Relaxed structures: P-4m2 InGaP2(100) [zincblende (110)] on F-43m ZnSe(110)

1 cell of InGaP2(100) on 1 of ZnSe(110), with [010] along [1-10]; the film is strained by +0.2% and −1.1% in the plane and +0.6% along its normal. The learned potential PET-MAD placed the film on the substrate, for up to three pairs of terminations. DFT then relaxed up to 6 Å on each side of the interface, with the rest of the substrate held and the rest of the film rigid, and the same atoms of each slab alone.

The interface (6 Ga, 6 In, 12 P, 10 Se and 10 Zn atoms), relaxed in r2SCAN+rVV10:
44
Lattice="3.9914 0 0 0 5.6447 0 0 0 56" pbc="T T F"
Se 3.988 4.357 6.89
Zn 1.991 3.236 7.522
Zn 0.001 5.633 8.959
Se 1.995 1.408 9.06
Se 0.001 4.252 11.015
Zn 1.997 2.833 11.059
Zn 0 0 13.028
Se 1.996 1.411 13.028
Zn 1.996 2.822 15.024
Se 0 4.234 15.024
Zn 0 0 17.02
Se 1.996 1.411 17.02
Zn 1.996 2.822 19.015
Se 0 4.234 19.015
Zn 3.986 0.008 20.992
Se 1.989 1.414 21.019
Zn 1.985 2.83 23.008
Se 3.98 4.239 22.978
Se 1.977 1.388 25.01
Zn 3.973 5.568 25.036
P 3.968 4.132 26.852
Ga 1.972 2.866 27.022
In 3.962 5.62 28.887
P 1.966 1.512 28.951
Ga 1.959 2.813 30.931
P 3.956 4.103 30.909
P 1.953 1.521 32.919
In 3.947 5.624 32.919
Ga 1.95 2.803 34.921
P 3.948 4.094 34.922
P 1.953 1.521 36.926
In 3.947 5.624 36.925
Ga 1.95 2.803 38.928
P 3.948 4.094 38.929
P 1.953 1.521 40.933
In 3.947 5.624 40.932
Ga 1.95 2.803 42.935
P 3.948 4.094 42.936
P 1.955 1.543 44.946
In 3.95 5.639 44.912
Ga 1.958 2.813 46.985
P 3.954 4.113 46.952
In 3.948 0.381 48.55
P 1.954 1.732 49.11

The strained slab of P-4m2 InGaP2(100) [zincblende (110)] alone (6 Ga, 6 In and 12 P atoms), relaxed in r2SCAN+rVV10:
24
Lattice="3.9914 0 0 0 5.6447 0 0 0 35.84" pbc="T T F"
P 3.951 4.211 6.67
Ga 1.955 3.184 7.391
In 3.952 5.61 8.821
P 1.956 1.501 9.011
P 3.95 4.128 10.917
Ga 1.954 2.825 10.994
P 1.953 1.521 12.962
In 3.947 5.624 12.962
Ga 1.95 2.803 14.965
P 3.948 4.094 14.966
P 1.953 1.521 16.969
In 3.947 5.624 16.969
Ga 1.95 2.803 18.971
P 3.948 4.094 18.973
P 1.953 1.521 20.976
In 3.947 5.624 20.976
Ga 1.95 2.803 22.978
P 3.948 4.094 22.979
P 1.955 1.543 24.99
In 3.95 5.639 24.955
Ga 1.958 2.813 27.029
P 3.954 4.113 26.995
In 3.948 0.381 28.594
P 1.954 1.732 29.153

The interface (6 Ga, 6 In, 12 P, 10 Se and 10 Zn atoms), relaxed in r2SCAN+rVV10:
44
Lattice="3.9914 0 0 0 5.6447 0 0 0 56" pbc="T T F"
Se 3.988 4.357 6.786
Zn 1.991 3.236 7.419
Zn 0.001 5.633 8.855
Se 1.995 1.408 8.956
Se 0.001 4.252 10.911
Zn 1.997 2.833 10.954
Zn 0 0 12.924
Se 1.996 1.411 12.924
Zn 1.996 2.822 14.92
Se 0 4.234 14.92
Zn 0 0 16.916
Se 1.996 1.411 16.916
Zn 1.996 2.822 18.911
Se 0 4.234 18.911
Se 2.001 1.401 20.894
Zn 0.005 5.638 20.906
Zn 2.005 2.841 22.849
Se 0.008 4.238 22.918
Se 2.007 1.365 24.8
Zn 0.011 5.578 24.985
P 0.014 4.323 26.943
In 2.01 2.831 26.99
P 2.008 1.218 28.916
Ga 0.011 5.573 28.941
In 2.006 2.752 30.919
P 0.01 4.287 30.937
P 2.003 1.221 32.921
Ga 0.006 5.575 32.92
In 2.003 2.751 34.924
P 0.009 4.292 34.924
P 2.003 1.221 36.928
Ga 0.006 5.575 36.927
In 2.003 2.751 38.931
P 0.009 4.292 38.931
P 2.003 1.221 40.935
Ga 0.006 5.575 40.934
In 2.003 2.751 42.938
P 0.009 4.292 42.938
Ga 0.011 5.599 44.904
P 2.007 1.256 44.974
P 0.015 4.277 46.885
In 2.012 2.744 47.064
Ga 0.008 0.297 48.516
P 2.006 1.337 49.214

The strained slab of P-4m2 InGaP2(100) [zincblende (110)] alone (6 Ga, 6 In and 12 P atoms), relaxed in r2SCAN+rVV10:
24
Lattice="3.9914 0 0 0 5.6447 0 0 0 35.84" pbc="T T F"
P 0.008 4.5 6.685
In 2.004 3.142 7.237
P 2.005 1.229 8.836
Ga 0.009 5.567 8.801
In 2.004 2.761 10.871
P 0.008 4.308 10.85
P 2.003 1.221 12.861
Ga 0.006 5.575 12.86
In 2.003 2.751 14.864
P 0.009 4.292 14.864
P 2.003 1.221 16.868
Ga 0.006 5.575 16.867
In 2.003 2.751 18.871
P 0.009 4.292 18.871
P 2.003 1.221 20.875
Ga 0.006 5.575 20.874
In 2.003 2.751 22.878
P 0.009 4.292 22.878
Ga 0.011 5.599 24.844
P 2.007 1.256 24.914
P 0.015 4.277 26.825
In 2.012 2.744 27.004
Ga 0.008 0.297 28.456
P 2.006 1.337 29.154
